Relaxed point defects in LiBiO3 (R-3)

Each is one defect in a periodic cell, named by the atoms that it adds and removes. Nearby atoms may have rearranged, and its site needn't be the most stable one. Unless it was free, the lattice is the bulk crystal's, which may come from another functional.

One O vacancy (Bi16Li16O47), relaxed in r2SCAN:
79
Lattice="5.4569 9.4517 0 0 -18.9034 0 0 6.3011 -9.6437" pbc="T T T"
Li 0.129 -6.339 -9.32
Li 2.863 -1.646 -9.295
Li 0.169 3.096 -9.315
Li 2.945 7.785 -9.042
Li 2.861 -4.747 -8.36
Li 0.312 -9.373 -8.322
Li 3.068 4.807 -8.318
Li 0.2 0.024 -8.234
O 3.694 -2.956 -7.692
O 1.277 -11.066 -7.644
O 1.188 -7.644 -7.585
O 4.097 -6.326 -7.565
O 0.986 -4.733 -7.62
O 1.312 -1.545 -7.581
O 3.766 -0.076 -7.563
O 1.161 1.802 -7.566
O 4.095 3.128 -7.626
O 1.079 4.68 -7.614
O 3.807 6.488 -7.52
O 3.691 9.263 -7.364
Bi 0.101 -12.529 -6.921
Bi 3.021 -7.848 -6.564
Bi 0.192 -3.056 -6.645
Bi 3.028 1.638 -6.644
Bi 0.314 -6.219 -6.255
Bi 2.932 -1.508 -6.195
Bi 0.303 3.23 -6.206
Bi 2.884 7.864 -5.86
O 4.858 -1.746 -5.378
O 2.152 -6.315 -5.307
O 5.128 -4.426 -5.304
O 1.925 -3.065 -5.295
O 4.67 1.743 -5.275
O 2.154 3.045 -5.274
O 2.243 0.197 -5.226
O 4.961 4.864 -5.246
O 4.947 7.744 -5.197
O 4.715 11.193 -5.222
O 2.2 -9.098 -5.113
Li 0.289 -9.229 -4.508
Li 2.888 -4.636 -4.476
Li 0.288 0.049 -4.532
Li 3.325 4.318 -4.326
Li 0.171 -3.106 -3.606
Li 0.034 -12.695 -3.506
Li 2.863 -7.937 -3.515
Li 2.881 1.46 -3.487
O 1.082 -10.916 -2.802
O 3.978 -9.572 -2.771
O 0.914 -8.013 -2.766
O 3.79 -6.162 -2.762
O 3.642 -3.316 -2.782
O 1.079 -1.434 -2.778
O 3.972 -0.138 -2.779
O 0.965 1.434 -2.758
O 3.637 6.135 -2.781
O 1.219 -14.282 -2.736
O 1.216 -4.842 -2.731
O 3.767 3.274 -2.723
Bi 0.163 -15.805 -1.78
Bi 2.907 -11.068 -1.797
Bi 0.156 -6.348 -1.751
Bi 2.894 -1.634 -1.789
Bi 0.165 -9.507 -1.422
Bi 2.889 -4.787 -1.387
Bi 0.187 -0.046 -1.416
Bi 2.869 4.692 -1.359
O 2.006 -9.658 -0.463
O 4.84 -7.836 -0.451
O 2.132 -12.508 -0.414
O 1.823 -6.285 -0.407
O 4.733 -4.935 -0.425
O 2.125 -3.102 -0.439
O 4.563 -1.568 -0.449
O 2.02 -0.222 -0.434
O 4.859 1.611 -0.421
O 1.802 3.197 -0.386
O 4.711 4.503 -0.389
O 4.573 7.898 -0.438
